Relaxed point defects in Ba2CeLaTi2N6 (P21)

Each is one defect in a periodic cell, named by the atoms that it adds and removes. Nearby atoms may have rearranged, and its site needn't be the most stable one. Unless it was free, the lattice is the bulk crystal's, which may come from another functional.

One N vacancy (Ba12Ce6La6N35Ti12, net moment 6.9 μB), relaxed in r2SCAN:
71
Lattice="-8.7361 0 5.459 -7.5636 0 16.3816 -17.4723 12.4473 10.918" pbc="T T T"
N -2.2 0.528 2.615
Ce -3.479 0.926 4.601
Ti -8.549 4.181 5.38
N -9.587 2.857 6.347
Ba -6.6 1.8 6.454
La -10.948 5.257 7.362
N -11.842 7.689 7.424
N -4.681 0.526 8.016
Ti -9.794 2.017 8.092
N -8.14 1.466 8.931
N -10.74 3.352 9.121
Ba -14.063 4.401 9.203
Ba -13.387 8.03 9.895
Ce -5.986 0.926 10.035
N -12.124 5.729 10.735
Ti -11.054 4.198 10.837
N -15.665 4.763 11.701
N -12.102 2.896 11.821
Ce -16.518 7.169 11.753
Ba -9.101 1.808 11.864
N -17.955 9.538 12.618
La -13.471 5.258 12.808
N -14.376 7.7 12.888
N -7.207 0.513 13.496
Ti -12.316 2.049 13.547
Ti -18.92 8.254 13.7
N -17.809 6.743 13.759
N -10.654 1.492 14.382
N -13.296 3.35 14.574
Ba -16.578 4.404 14.656
Ce -8.585 1.008 15.44
Ba -15.919 8.015 15.366
N -19.11 9.121 15.433
N -21.796 10.999 15.55
N -14.656 5.723 16.222
Ti -13.585 4.189 16.304
Ti -20.176 10.409 16.418
N -18.182 4.8 17.168
Ce -19.034 7.167 17.227
N -14.61 2.868 17.282
Ba -11.639 1.802 17.378
Ba -23.41 10.607 18.034
N -20.468 9.554 18.133
La -15.996 5.263 18.294
N -16.895 7.696 18.391
Ti -14.839 2.025 19.017
N -20.342 6.743 19.222
Ti -21.451 8.257 19.167
N -13.196 1.459 19.858
La -26.508 11.459 19.906
N -15.841 3.322 20.043
Ba -19.111 4.424 20.114
Ba -18.447 8.023 20.834
N -21.616 9.103 20.902
N -24.301 10.996 20.985
N -17.173 5.721 21.662
Ti -22.689 10.399 21.854
N -27.865 11.952 22.014
N -20.709 4.784 22.629
Ce -21.563 7.163 22.693
Ba -25.911 10.628 23.527
N -22.999 9.528 23.556
Ti -23.964 8.261 24.649
N -22.862 6.746 24.709
La -29.044 11.476 25.33
N -24.083 9.183 26.37
N -26.812 11.044 26.459
Ti -25.226 10.424 27.315
N -30.374 11.946 27.435
Ba -28.391 10.641 28.947
La -31.477 11.452 30.693
